Relaxed structures from a DFT study of Si2H6 adsorbed on bare NiSi(010), in the setting Pnma, whose b is the shortest axis

They can include metastable forms and reference structures, such as a clean host or a free molecule. Learned potentials proposed many of the starting structures, and made any amorphous part.

A slab (H6Ni40Si42), relaxed in RPBE with the first 32 atoms held:
88
Lattice="10.3644 0 0 0 11.2968 0 0 0 28.5096" pbc="T T F"
Si 4.257 0.476 5.091
Si 9.44 0.476 5.091
Si 1.666 2.347 5.091
Si 6.848 2.347 5.091
Ni 5.14 3.889 5.091
Ni 10.322 3.889 5.091
Ni 2.549 4.584 5.091
Ni 7.731 4.584 5.091
Si 4.257 6.125 5.091
Si 9.44 6.125 5.091
Si 1.666 7.996 5.091
Si 6.848 7.996 5.091
Ni 5.14 9.537 5.091
Ni 10.322 9.537 5.091
Ni 2.549 10.232 5.091
Ni 7.731 10.232 5.091
Ni 2.633 1.065 6.795
Ni 7.816 1.065 6.795
Ni 0.042 1.759 6.795
Ni 5.224 1.759 6.795
Si 3.516 3.301 6.795
Si 8.699 3.301 6.795
Si 0.924 5.171 6.795
Si 6.107 5.171 6.795
Ni 2.633 6.713 6.795
Ni 7.816 6.713 6.795
Ni 0.042 7.408 6.795
Ni 5.224 7.408 6.795
Si 3.516 8.95 6.795
Si 8.699 8.95 6.795
Si 0.924 10.82 6.795
Si 6.107 10.82 6.795
Si 4.251 5.946 8.339
Si 9.42 5.937 8.322
Si 1.678 8.185 8.323
Si 6.851 8.164 8.343
Si 1.639 2.249 8.549
Ni 5.107 3.792 8.548
Ni 10.293 3.783 8.507
Ni 2.504 4.463 8.548
Ni 5.115 9.648 8.51
Ni 10.292 9.655 8.496
Ni 2.538 10.337 8.521
Ni 7.71 10.336 8.52
Si 4.259 0.591 8.582
Si 9.436 0.589 8.576
Si 6.82 2.251 8.558
Ni 7.694 4.463 8.558
Ni 0.035 7.406 9.711
Ni 2.62 6.727 9.789
Ni 7.806 6.723 9.833
Ni 5.229 7.382 9.793
Si 6.077 5.242 10.12
Si 0.849 5.259 10.079
Si 3.498 8.865 10.072
Si 8.674 8.89 10.067
Ni 2.592 1.096 10.339
Si 0.96 10.736 10.349
Ni 7.797 1.114 10.354
Si 3.478 3.357 10.421
Si 8.755 3.356 10.413
Si 6.148 10.763 10.358
Ni 0.024 1.711 10.451
Ni 5.18 1.73 10.452
Si 9.46 6.675 11.68
Ni 10.294 9.048 11.725
Ni 5.099 9.097 11.729
Si 4.208 0.045 11.81
Si 9.404 0.023 11.818
Ni 5.051 4.251 11.816
Ni 7.769 4.995 11.796
Ni 2.431 5.133 11.821
Si 4.353 6.526 11.784
Si 1.818 7.629 11.775
Si 6.944 7.637 11.811
Ni 2.497 9.872 11.797
Ni 7.676 9.873 11.807
Si 1.595 2.727 11.946
Si 6.787 2.717 11.93
Ni 10.302 4.41 12.013
H 7.091 2.088 13.262
H 2.028 2.169 13.273
Si 8.914 4.575 13.855
Si 1.176 5.021 13.854
H 8.573 3.342 14.636
H 1.041 6.335 14.566
H 1.789 4.067 14.837
H 8.687 5.74 14.774
